Relaxed structures: amorphous SiO2/HfO2 with an oxide layer of 50% Nb and 50% Te

Each slab has the added oxide between SiO2 below and HfO2 above. Learned potentials melted, quenched and relaxed it. DFT then relaxed only its middle, for up to 12 steps.

A slab (Hf24Nb4O114Si24Te4), relaxed in r2SCAN:
170
Lattice="10.5 0 0 0 10.5 0 0 0 30" pbc="T T F"
O 7.251 0.693 5.31
O 0.292 7.362 5.341
O 4.544 0.043 5.394
O 9.718 9.804 5.426
O 3.735 7.748 5.535
O 1.915 9.595 5.465
O 5.562 2.706 5.783
O 0.119 4.393 5.758
Si 5.759 1.071 5.947
Si 0.486 8.895 5.91
Si 3.477 9.357 5.916
Si 8.717 0.44 6.042
O 9.642 1.796 6.04
O 4.323 5.068 6.04
Si 0.344 5.976 6.237
Si 3.5 6.407 6.497
Si 5.507 4.121 6.655
O 1.92 6.02 6.715
Si 10.071 3.192 6.752
O 6.832 5.11 6.787
O 9.479 6.137 7.167
O 5.866 0.78 7.543
O 8.721 3.647 7.517
O 0.529 8.757 7.544
O 3.595 9.379 7.544
O 8.28 10.356 7.513
Si 8.234 5.179 7.654
O 4.152 6.838 7.924
O 6.113 8.684 7.93
O 0.654 3.058 7.969
O 5.189 3.599 8.164
Si 6.819 10.139 8.196
Si 4.563 8.34 8.348
O 0.574 0.648 8.54
O 2.988 2.243 8.883
Si 0.458 9.596 8.916
Si 1.36 2.044 8.998
O 7.835 5.568 9.142
Si 4.325 3.043 9.42
O 9.637 9.085 9.721
O 4.289 8.789 9.839
O 6.912 10.159 9.818
O 1.664 9.321 9.966
O 5.235 2.097 10.379
O 3.988 4.306 10.388
O 1.065 2.359 10.554
Si 7.83 5.634 10.744
O 8.564 7.025 11.117
O 6.278 5.536 11.225
Si 9.323 8.432 11.181
O 3.904 6.69 11.285
Si 4.23 8.236 11.328
O 8.762 4.492 11.39
Si 6.786 9.742 11.387
Si 4.672 5.288 11.483
Si 1.507 9.357 11.575
Si 5.732 1.978 11.928
O 5.741 8.539 11.852
O 8.267 9.401 11.934
Si 0.653 1.862 12.035
O 0.265 8.355 11.963
O 2.98 8.937 12.137
O 1.091 0.297 12.161
O 6.143 0.456 12.17
O 9.56 2.076 12.161
O 7.036 2.858 12.252
Si 8.565 3.319 12.498
O 4.617 2.285 13.035
O 4.373 4.912 13.013
O 1.411 2.671 13.211
O 8.847 3.864 13.982
Hf 4.66 3.587 14.531
O 6.494 4.688 14.546
Te 5.822 6.598 14.609
Te 4.501 9.957 14.568
Si 1.483 2.755 14.836
O 6.36 9.984 14.794
O 4.353 8.078 14.91
O 1.1 4.264 15.296
Te 1.124 8.472 15.323
O 8.389 1.61 15.372
O 3.035 2.616 15.382
O 0.763 1.48 15.546
O 6.028 2.509 15.557
Nb 7.782 3.492 15.607
O 4.519 5.649 15.744
O 2.426 9.77 15.678
O 6.974 7.225 15.923
O 9.855 6.528 16.108
O 4.537 0.412 16.241
O 1.913 7.02 16.193
Hf 6.695 0.698 16.457
O 9.637 3.524 16.739
O 8.237 9.932 16.669
Nb 0.529 5.244 16.843
O 0.124 9.079 16.787
Hf 9.74 1.411 16.996
O 7.425 4.648 17.049
Hf 8.509 8.014 16.958
Hf 2.657 1.003 17.11
Hf 3.656 6.603 17.369
O 7.718 2.175 17.615
O 4.441 8.509 17.602
O 2.243 5.239 17.876
O 1.126 2.104 17.973
O 3.789 1.908 18.439
O 5.97 0.11 18.521
O 10.233 4.976 18.548
O 9.639 7.515 18.543
O 9.768 0.188 18.628
Nb 8.539 3.958 18.576
O 7.247 8.161 18.645
O 2.071 10.351 18.708
O 5.028 6.257 18.756
Hf 0.586 8.997 18.967
O 1.948 7.419 19.142
Te 5.523 8.8 19.093
O 9.04 2.61 19.676
O 7.853 5.334 19.68
Hf 5.34 1.719 19.91
Hf 1.936 1.961 19.891
O 5.774 3.594 19.877
O 1.891 3.936 20.147
Nb 1.888 5.776 20.308
Hf 5.711 5.47 20.435
Hf 8.823 7.161 20.354
Hf 9.031 0.627 20.474
O 9.736 9.068 20.513
O 7.098 1.159 20.864
O 3.659 1.547 20.936
O 3.638 6.151 20.917
O 0.177 6.452 20.95
O 0.338 1.351 20.954
O 6.928 7.044 21.049
O 1.898 0.082 22.621
O 5.395 0.078 22.622
O 8.893 0.081 22.619
O 1.897 5.331 22.624
O 5.396 5.329 22.622
O 8.893 5.332 22.625
O 1.897 2.608 22.817
O 5.395 2.605 22.817
O 8.895 2.607 22.816
O 1.895 7.856 22.815
O 5.395 7.854 22.816
O 8.895 7.856 22.816
Hf 0.145 1.494 23.103
Hf 3.645 1.491 23.108
Hf 7.145 1.491 23.107
Hf 0.144 6.742 23.108
Hf 3.644 6.74 23.105
Hf 7.144 6.74 23.107
Hf 1.897 4.076 24.207
Hf 5.396 4.075 24.205
Hf 8.896 4.076 24.207
Hf 1.896 9.327 24.203
Hf 5.396 9.324 24.206
Hf 8.896 9.327 24.203
O 0.144 0.12 24.573
O 3.645 0.117 24.579
O 7.146 0.117 24.578
O 0.145 2.928 24.631
O 3.645 2.926 24.634
O 7.146 2.926 24.633
O 0.145 5.37 24.58
O 3.646 5.367 24.578
O 7.143 5.367 24.579
O 0.145 8.179 24.631
O 3.644 8.176 24.63
O 7.145 8.176 24.632

A slab (Hf24Nb4O114Si24Te4), relaxed in r2SCAN:
170
Lattice="10.5 0 0 0 10.5 0 0 0 30" pbc="T T F"
O 6.674 5.241 5.273
O 9.338 4.465 5.413
O 5.724 2.921 5.517
O 8.583 6.984 5.502
O 5.652 0.36 5.646
O 3.814 4.537 5.728
O 0.122 8.522 5.744
O 7.84 9.416 5.74
O 0.932 2.723 5.789
Si 8.158 5.497 5.902
O 5.369 8.294 5.893
O 1.144 0.239 5.987
Si 5.435 4.437 5.971
O 3.397 1.702 6.08
O 3.029 6.829 6.109
Si 9.041 8.372 6.158
Si 5.002 1.686 6.263
Si 6.322 9.556 6.306
Si 0.051 3.935 6.367
Si 1.845 1.586 6.489
O 1.177 5.092 6.589
O 2.973 9.179 6.634
Si 1.333 9.261 6.591
Si 2.759 5.348 6.69
Si 4.019 7.942 6.724
O 5.596 4.886 7.534
O 8.157 5.403 7.53
O 5.412 1.902 7.808
O 9.838 3.473 7.762
O 8.956 8.503 7.78
O 6.14 9.698 7.924
O 1.737 1.59 8.109
O 0.969 8.95 8.148
O 4.577 7.365 8.161
O 3.217 5.222 8.273
Si 8.679 4.283 8.58
Si 4.744 5.787 8.586
O 9.903 0.354 8.842
Si 9.995 9.21 8.793
O 7.448 3.324 9.038
Si 6.18 2.282 9.194
Si 0.891 1.121 9.418
Si 6.101 9.837 9.525
O 9.299 4.99 9.826
O 6.641 0.852 9.851
O 4.534 9.721 9.975
O 5.035 2.927 10.149
O 4.966 5.53 10.137
O 1.944 0.142 10.246
O 7.075 8.671 10.166
O 9.715 8.762 10.313
O 0.697 2.402 10.452
Si 4.417 4.197 10.946
Si 3.227 9.886 10.928
O 2.785 4.032 11.072
Si 8.38 8.254 11.09
Si 9.164 5.188 11.408
O 2.724 8.404 11.426
Si 1.299 3.499 11.534
O 8.895 6.771 11.521
O 0.141 4.628 11.867
O 7.855 4.506 12.071
O 3.765 0.143 12.28
O 5.141 4.375 12.363
O 7.987 8.841 12.539
O 1.512 2.8 13.018
Si 6.543 4.943 12.992
O 6.496 6.591 13.024
Te 1.891 7.889 13.123
O 2.541 6.23 13.296
Si 6.898 8.091 13.503
O 5.607 9.056 13.504
Si 4.28 9.966 13.681
O 3.1 8.952 14.184
O 6.594 4.221 14.396
Te 2.419 3.205 14.654
O 4.515 0.628 14.771
O 9.119 4.613 14.914
O 7.683 7.969 14.92
O 1.781 1.617 15.403
Te 10.45 5.866 15.398
O 1.266 4.367 15.61
O 1.414 7.578 15.939
Nb 7.636 3.993 16.067
O 6.424 2.302 16.241
O 6.322 9.821 16.439
Nb 5.3 0.963 16.539
Te 7.389 8.287 16.784
O 7.03 5.377 16.916
O 8.924 9.313 17.002
O 3.779 2.133 17.123
O 9.811 6.092 17.11
O 8.807 3.023 17.219
Nb 1.999 1.01 17.315
O 3.512 9.704 17.28
Nb 2.327 8.103 17.413
O 3.544 6.705 17.462
O 0.954 9.964 17.613
O 0.78 2.106 17.953
O 5.445 0.853 18.535
O 0.65 7.765 18.833
Hf 9.785 9.519 18.892
Hf 9.622 2.912 19.024
O 8.866 0.873 19.143
O 3.111 4.373 19.11
O 5.562 4.414 19.1
O 0.411 4.512 19.084
O 8.466 7.92 19.107
O 5.614 7.979 19.071
O 2.891 0.95 19.172
Hf 4.419 2.719 19.26
O 8.375 4.584 19.254
Hf 4.461 6.153 19.299
Hf 9.773 6.157 19.318
O 3.078 8.141 19.372
Hf 4.498 9.688 19.392
O 0.79 9.799 20.433
O 6.116 2.456 20.474
O 0.784 2.568 20.572
Hf 1.804 4.401 20.586
Hf 7.007 4.374 20.64
O 6.163 9.851 20.612
Hf 7.505 0.905 20.666
O 6.095 6.198 20.73
Hf 7.135 7.948 20.657
O 0.792 6.217 20.812
Hf 1.731 7.964 20.799
Hf 1.84 0.959 20.905
O 3.355 2.666 21.048
O 8.578 2.714 21.021
O 3.321 6.195 21.014
O 8.645 9.638 21.049
O 8.626 6.336 21.082
O 3.37 9.816 21.124
O 5.172 0.951 22.663
O 10.423 0.96 22.667
O 5.166 4.455 22.658
O 10.417 4.469 22.664
O 5.173 7.95 22.666
O 10.425 7.974 22.675
O 2.642 0.958 22.86
O 7.892 0.959 22.863
O 2.637 4.458 22.851
O 7.889 4.464 22.858
O 2.643 7.961 22.863
O 7.895 7.963 22.87
Hf 3.753 2.709 23.14
Hf 9.002 2.713 23.144
Hf 3.757 6.207 23.141
Hf 3.758 9.708 23.146
Hf 9.007 6.213 23.154
Hf 9.011 9.713 23.158
Hf 1.169 4.461 24.247
Hf 6.415 4.457 24.246
Hf 1.169 0.962 24.252
Hf 6.418 0.956 24.251
Hf 1.175 7.963 24.258
Hf 6.42 7.955 24.254
O 5.117 2.708 24.616
O 10.368 2.72 24.618
O 5.122 6.2 24.619
O 10.376 6.217 24.628
O 5.123 9.704 24.624
O 10.374 9.721 24.638
O 2.312 2.712 24.669
O 7.56 2.709 24.669
O 2.319 6.207 24.669
O 7.564 6.206 24.678
O 2.318 9.713 24.675
O 7.564 9.709 24.68

A slab (Hf24Nb4O114Si24Te4), relaxed in r2SCAN:
170
Lattice="10.5 0 0 0 10.5 0 0 0 30" pbc="T T F"
O 9.456 5.36 5.312
O 6.75 5.894 5.334
O 4.896 7.964 5.308
O 4.37 0.25 5.609
O 0.571 7.324 5.609
O 1.628 4.806 5.694
O 2.514 9.02 5.71
O 4.18 5.397 5.766
Si 5.356 6.507 5.927
Si 0.357 5.767 6.048
Si 4.083 9.208 6.032
O 6.089 2.103 6.075
O 3.513 2.834 6.053
Si 8.049 5.33 6.139
O 0.042 10.028 6.062
Si 1.043 8.726 6.269
Si 4.574 1.642 6.426
Si 3.06 4.377 6.367
O 7.927 3.803 6.647
O 8.487 1.21 6.844
Si 7.349 2.369 7.056
Si 9.803 0.37 7.266
O 8.207 6.273 7.459
O 5.62 6.753 7.51
O 4.476 9.098 7.613
O 0.142 5.611 7.668
O 1.114 8.47 7.861
O 4.504 1.344 8.031
O 0.369 1.413 7.971
O 2.906 4.525 7.99
Si 4.758 7.742 8.447
O 9.441 9.755 8.395
O 6.78 2.412 8.592
Si 9.351 6.058 8.573
O 3.315 7.041 8.614
Si 0.017 8.71 9.019
Si 5.596 1.48 9.207
Si 2.795 5.602 9.195
O 9.564 7.467 9.296
Si 0.624 1.894 9.531
O 6.123 10.459 9.612
O 8.945 5.09 9.813
O 5.573 7.919 9.835
O 1.395 3.265 9.916
O 1.407 6.107 9.895
O 1.656 0.826 10.134
O 9.695 1.945 10.304
O 3.471 4.733 10.424
O 0.814 8.973 10.404
O 3.508 9.575 10.381
O 5.011 2.006 10.616
Si 1.998 9.973 10.881
Te 5.328 9.412 10.999
Si 2.364 3.738 11.171
O 7.338 2.722 11.271
Si 8.978 5.41 11.428
Si 1.23 6.232 11.512
Si 8.888 2.474 11.61
O 10.156 6.482 11.778
Si 6.006 2.1 11.937
O 7.578 6.049 11.938
O 9.347 3.96 12.121
O 1.519 4.765 12.134
O 2.432 7.197 12.075
O 2.832 2.631 12.197
O 6.402 0.579 12.424
O 1.982 10.108 12.476
O 5.126 6.9 12.627
O 8.992 1.322 12.759
O 7.189 8.531 12.898
Si 6.743 6.95 13.008
O 5.377 2.943 13.126
Si 3.609 7.07 13.223
Nb 8.081 10.239 13.514
O 3.612 8.564 13.907
O 9.631 9.391 13.946
Si 2.732 9.933 13.89
Hf 3.651 2.615 14.072
O 3.698 0.667 14.23
O 3.206 5.904 14.249
O 0.305 7.016 14.324
O 6.939 6.326 14.475
O 1.717 3.212 14.915
O 1.62 9.883 15.07
O 7.672 0.179 15.222
Te 10.351 2.897 15.207
Hf 1.546 5.668 15.407
Nb 0.333 8.482 15.404
O 10.193 4.7 15.622
O 4.389 3.127 15.827
Te 7.603 6.399 16.319
O 1.505 7.433 16.456
O 6.872 8.092 16.541
O 9.535 8.755 16.783
O 10.043 2.255 16.932
O 2.558 5.03 16.912
O 6.171 5.401 16.904
Hf 4.386 4.526 17.165
Hf 7.773 9.822 17.161
Te 4.025 10.224 17.195
O 5.841 10.387 17.341
O 3.755 8.561 17.963
O 8.278 0.872 18.623
O 8.347 6.229 18.668
O 4.206 3.427 18.782
O 3.891 0.667 18.859
O 4.024 6.12 18.889
O 1.016 1.009 19.025
Hf 9.853 2.22 19.025
O 1.025 3.504 18.974
O 0.977 6.307 18.963
O 1.021 8.722 18.994
O 8.038 8.882 18.957
Nb 2.601 7.442 19.25
Hf 9.701 7.686 19.252
Hf 2.625 2.435 19.477
O 6.335 3.988 20.089
O 9.42 3.89 20.179
O 5.883 9.09 20.319
Hf 0.825 4.939 20.431
Hf 4.626 4.943 20.45
Hf 7.797 5.242 20.37
Hf 7.986 10.325 20.397
O 2.949 9.06 20.493
Hf 1.038 10.142 20.48
Nb 4.633 10.28 20.582
O 9.714 9.146 20.728
O 2.7 3.932 20.818
O 6.105 1.022 20.924
O 9.625 1.166 20.859
O 9.702 6.423 20.912
O 2.548 6.525 20.933
O 2.679 1.102 21.015
O 6.122 6.334 20.983
O 0.906 5.22 22.58
O 4.413 5.221 22.582
O 7.907 5.217 22.583
O 0.906 10.47 22.579
O 4.416 10.47 22.581
O 7.907 10.468 22.584
O 0.905 2.494 22.772
O 4.408 2.495 22.774
O 7.905 2.493 22.78
O 0.908 7.745 22.771
O 4.41 7.745 22.775
O 7.908 7.744 22.777
Hf 2.658 1.381 23.063
Hf 6.157 1.378 23.069
Hf 9.655 1.378 23.066
Hf 2.659 6.631 23.063
Hf 6.159 6.628 23.067
Hf 9.657 6.629 23.065
Hf 0.907 3.965 24.161
Hf 4.408 3.964 24.164
Hf 7.907 3.964 24.167
Hf 0.909 9.215 24.162
Hf 4.411 9.215 24.164
Hf 7.91 9.214 24.166
O 2.659 0.007 24.532
O 6.158 0.005 24.542
O 9.658 0.006 24.539
O 2.656 5.257 24.533
O 6.157 5.255 24.54
O 9.656 5.257 24.538
O 2.656 2.817 24.587
O 6.155 2.814 24.594
O 9.658 2.816 24.591
O 2.659 8.067 24.589
O 6.159 8.063 24.593
O 9.661 8.066 24.589

A slab (Hf24Nb4O114Si24Te4), relaxed in r2SCAN:
170
Lattice="10.5 0 0 0 10.5 0 0 0 30" pbc="T T F"
O 3.771 7.743 5.251
O 9.585 5.311 5.354
O 9.933 0.17 5.529
O 9.465 2.635 5.477
O 1.26 6.575 5.528
O 5.697 9.625 5.532
O 1.648 9.165 5.629
O 7.476 1.032 5.892
Si 2.315 7.725 5.947
O 9.752 8.157 5.908
O 6.062 6.858 6.022
Si 5.131 8.196 6.038
Si 10.224 6.617 6.093
Si 9.016 1.282 6.245
O 4.958 1.707 6.228
Si 0.182 9.459 6.245
Si 9.757 3.975 6.283
Si 6.038 0.501 6.354
O 5.662 4.224 6.596
O 0.708 3.971 7
Si 4.71 3.021 7.166
O 3.136 3.356 7.194
Si 5.891 5.716 7.196
O 8.655 4.036 7.471
O 2.402 7.455 7.557
O 4.741 8.423 7.609
O 9.818 6.382 7.664
O 0.458 9.829 7.821
O 6.136 0.165 7.914
O 9.345 1.273 7.866
Si 1.774 3.389 8.065
O 4.539 5.926 8.088
O 7.151 5.95 8.185
Si 8.667 5.42 8.305
Si 3.788 7.325 8.364
O 1.317 1.88 8.496
Si 0.189 0.711 8.655
O 5.104 2.772 8.711
O 1.743 4.352 9.379
Si 6.28 10.369 9.469
O 7.228 9.054 9.628
O 8.968 5.114 9.864
O 3.638 7.683 9.917
Si 5.826 2.649 10.141
O 4.862 10.037 10.112
O 10.468 0.356 10.225
O 6.729 1.287 10.175
O 6.7 3.975 10.432
O 9.356 7.801 10.449
O 2.36 9.971 10.407
Si 3.699 9.117 10.695
Si 7.801 8.102 10.797
Si 1.442 4.723 10.934
Si 7.779 5.03 10.97
O 7.177 6.556 11.127
O 0.916 6.234 11.172
O 4.689 2.613 11.28
Si 1.038 10.223 11.296
O 0.356 3.637 11.54
O 2.801 4.459 11.746
Si 10.387 7.404 11.664
O 0.657 8.8 11.967
O 7.53 8.829 12.201
O 3.922 8.867 12.251
Si 3.867 3.44 12.395
O 8.37 4.476 12.395
O 1.265 0.782 12.489
O 9.506 6.974 12.947
Te 9.776 3.315 13.062
O 4.863 4.356 13.269
O 3.242 2.318 13.352
Hf 7.7 7.498 13.664
Si 2.159 1.187 13.82
O 3.969 6.798 13.948
O 6.489 6.076 14.211
Nb 4.094 8.713 14.166
O 0.008 4.414 14.337
O 2.993 10.383 14.331
Si 4.958 5.576 14.37
O 5.878 8.939 14.434
O 1.124 1.962 14.783
Te 6.38 2.351 14.814
O 7.358 0.72 15.04
O 8.277 8.267 15.359
O 7.683 3.356 15.638
O 4.644 4.934 15.81
O 3.68 8.325 16.034
O 5.222 2.117 16.234
Hf 0.735 3.52 16.185
Nb 7.406 9.7 16.166
O 0.769 8.532 16.677
O 9.94 2.272 16.948
O 2.49 3.215 16.983
O 1.51 5.715 16.994
O 9.704 4.75 17.184
Te 10.339 6.643 17.194
O 5.96 9.35 17.215
O 8.867 10.044 17.24
Hf 4.33 3.65 17.332
Te 0.357 10.192 17.412
Hf 8.374 3.265 17.689
Nb 4.046 8.915 17.735
O 2.91 10.424 17.704
O 6.491 4.487 18.019
O 7.322 1.74 18.421
O 5.1 7.38 18.843
O 2.811 7.954 18.827
O 4.298 2.301 19.027
O 3.975 4.897 19.02
O 0.22 6.679 19.02
O 0.076 9.501 19.141
O 1.161 1.417 19.238
Nb 6.113 5.834 19.281
Hf 2.123 6.009 19.259
O 7.762 6.715 19.296
Hf 3.061 0.776 19.575
O 4.579 9.872 19.595
O 9.147 3.103 19.696
O 1.473 4.373 20.107
O 7.682 10.045 20.173
Hf 7.761 1.511 20.271
Hf 0.518 2.756 20.492
Hf 4.484 3.357 20.722
Hf 7.773 8.218 20.663
Hf 4.047 8.273 20.684
O 5.894 4.779 20.814
O 2.351 9.748 20.925
O 2.685 6.821 21.112
Hf 0.356 9.672 21.078
O 9.729 1.08 21.235
O 5.976 1.992 21.151
O 2.706 2.097 21.194
O 5.938 7.444 21.21
O 9.64 8.004 21.227
O 0.782 3.14 22.829
O 4.288 3.139 22.823
O 7.787 3.14 22.826
O 0.787 8.39 22.839
O 4.289 8.391 22.839
O 7.791 8.394 22.84
O 0.787 0.613 23.026
O 4.287 0.612 23.026
O 7.787 0.612 23.033
O 0.789 5.865 23.027
O 4.288 5.865 23.022
O 7.788 5.867 23.027
Hf 2.537 1.729 23.309
Hf 6.037 1.728 23.311
Hf 9.536 1.73 23.315
Hf 2.539 6.982 23.32
Hf 6.038 6.982 23.319
Hf 9.539 6.983 23.321
Hf 0.787 4.393 24.413
Hf 4.287 4.392 24.407
Hf 7.785 4.392 24.411
Hf 0.787 9.647 24.422
Hf 4.287 9.646 24.422
Hf 7.787 9.644 24.426
O 2.537 0.296 24.843
O 6.034 0.293 24.847
O 9.538 0.295 24.847
O 2.538 3.1 24.778
O 6.036 3.098 24.78
O 9.534 3.1 24.786
O 2.539 5.54 24.841
O 6.035 5.539 24.84
O 9.537 5.54 24.841
O 2.537 8.352 24.793
O 6.039 8.35 24.795
O 9.54 8.352 24.796

A slab (Hf24Nb4O114Si24Te4), relaxed in r2SCAN:
170
Lattice="10.5 0 0 0 10.5 0 0 0 30" pbc="T T F"
O 0.125 0.099 5.253
O 0.422 7.996 5.311
O 2.744 9.601 5.46
O 8.546 9.056 5.557
O 8.246 1.367 5.677
Si 1.164 9.407 5.719
O 8.871 6.288 5.82
O 7.656 3.997 5.862
Si 9.131 0.048 5.96
Si 9.46 7.758 6.04
O 4.395 0.877 6.41
O 6.388 6.367 6.397
O 4.925 8.612 6.475
Si 7.702 5.45 6.596
Si 3.871 9.848 6.645
Si 7.792 2.586 6.667
O 3.899 6.18 7.117
O 3.931 3.467 7.221
Si 5.206 7.167 7.158
O 6.352 2.299 7.321
O 1.158 9.436 7.33
Si 4.771 2.083 7.453
O 9.299 10.493 7.589
O 9.624 7.905 7.676
O 8.867 2.793 7.878
Si 3.706 4.853 8.053
Si 10.282 9.322 8.137
O 7.91 5.144 8.202
O 3.472 9.816 8.233
O 5.641 7.363 8.723
O 2.251 5.004 8.752
O 4.45 1.598 8.966
Si 8.786 3.986 8.989
O 4.863 4.897 9.213
O 10.334 4.414 9.279
Si 3.538 0.34 9.463
O 0.075 9.558 9.705
O 2.047 0.88 9.801
Si 1.042 5.323 9.825
Si 5.22 6.334 9.91
O 8.321 3.356 10.397
O 0.228 6.656 10.391
Si 0.794 0.213 10.616
O 3.839 6.849 10.602
O 4.213 10.038 10.675
O 10.198 1.389 10.864
O 6.328 6.149 11.051
O 1.947 5.041 11.158
Si 9.032 2.332 11.467
Si 3.018 6.11 11.797
O 8.44 7.327 11.778
Si 10.033 6.978 11.879
O 1.499 10.113 11.929
O 7.83 1.426 12.039
O 5.924 8.522 12.032
Si 4.743 9.647 12.149
Si 6.877 7.204 12.162
O 5.749 3.052 12.341
Te 3.804 3.227 12.383
O 4.013 5.119 12.642
O 0.161 8.244 12.594
O 5.49 0.456 12.713
O 9.65 3.16 12.702
O 2.375 7.253 12.67
O 10.235 5.655 12.833
Si 6.481 1.71 12.877
Si 1.734 8.778 12.912
O 3.523 9.382 13.18
O 1.707 3.682 13.287
Si 0.149 4.211 13.408
O 6.684 6.719 13.701
O 3.802 2.653 14.117
O 6.809 1.681 14.471
O 1.532 9.065 14.531
O 0.204 4.052 15.039
O 1.962 1.256 15.119
O 7.809 4.897 15.175
Si 7.247 6.425 15.182
Nb 2.068 3.152 15.277
Te 6.428 10.481 15.4
Nb 2.803 10.064 15.49
O 8.331 7.523 15.639
O 4.649 0.461 15.767
O 3.451 4.219 15.967
O 3.933 8.362 16.009
O 5.978 6.352 16.314
O 7.627 0.762 16.649
O 9.848 9.537 16.72
Te 8.593 4.066 16.758
O 1.421 2.91 17.103
O 2.093 9.888 17.124
Te 9.553 0.781 17.17
O 1 6.303 17.162
Hf 9.659 7.546 17.175
O 6.773 3.505 17.264
Hf 4.891 4.415 17.296
Nb 4.937 7.691 17.331
O 6.16 9.201 17.262
O 8.816 5.754 17.52
O 3.876 6.037 17.937
O 4.032 3.151 18.539
O 0.555 0.872 18.746
Nb 1.904 6.374 18.713
O 3.171 8.126 18.825
O 8.544 8.174 18.772
O 8.627 0.598 18.871
O 8.765 3.684 18.857
O 0.602 8.052 18.862
Hf 1.968 2.538 18.957
O 3.116 0.818 19.108
O 6.118 1.025 19.145
O 5.789 7.763 19.212
Hf 1.814 9.735 19.221
O 2.196 4.586 19.307
Hf 6.965 9.596 19.271
Hf 6.881 2.902 19.421
O 5.827 4.698 19.354
O 0.375 6.059 20.134
O 0.37 2.759 20.421
Hf 4.156 4.302 20.432
Hf 4.542 1.019 20.53
Hf 9.792 0.985 20.54
Hf 9.653 4.476 20.518
Hf 9.647 7.896 20.468
Hf 4.341 8.05 20.569
O 0.324 9.73 20.707
O 5.556 9.714 20.757
O 5.54 2.754 20.935
O 3.413 6.224 20.905
O 8.263 9.583 20.945
O 3.032 2.616 20.97
O 8.285 2.586 20.989
O 8.493 6.154 21.001
O 3.007 9.575 20.97
O 4.246 0.899 22.621
O 9.499 0.9 22.633
O 4.247 4.406 22.626
O 9.498 4.402 22.634
O 4.246 7.899 22.623
O 9.499 7.897 22.633
O 1.72 0.899 22.819
O 6.971 0.9 22.823
O 1.717 4.402 22.814
O 6.972 4.401 22.823
O 1.716 7.896 22.82
O 6.97 7.9 22.826
Hf 8.089 2.65 23.114
Hf 2.836 2.651 23.101
Hf 2.837 6.15 23.106
Hf 8.089 6.152 23.117
Hf 2.834 9.648 23.103
Hf 8.087 9.65 23.115
Hf 0.254 0.898 24.214
Hf 5.497 0.899 24.208
Hf 0.255 4.399 24.215
Hf 5.5 4.4 24.211
Hf 0.252 7.897 24.218
Hf 5.496 7.899 24.212
O 6.645 2.65 24.635
O 9.458 2.65 24.588
O 1.401 2.652 24.63
O 4.204 2.651 24.575
O 1.401 6.145 24.637
O 6.644 6.148 24.639
O 4.202 6.159 24.584
O 9.456 6.156 24.594
O 1.402 9.647 24.636
O 4.203 9.651 24.576
O 6.645 9.65 24.639
O 9.46 9.651 24.587
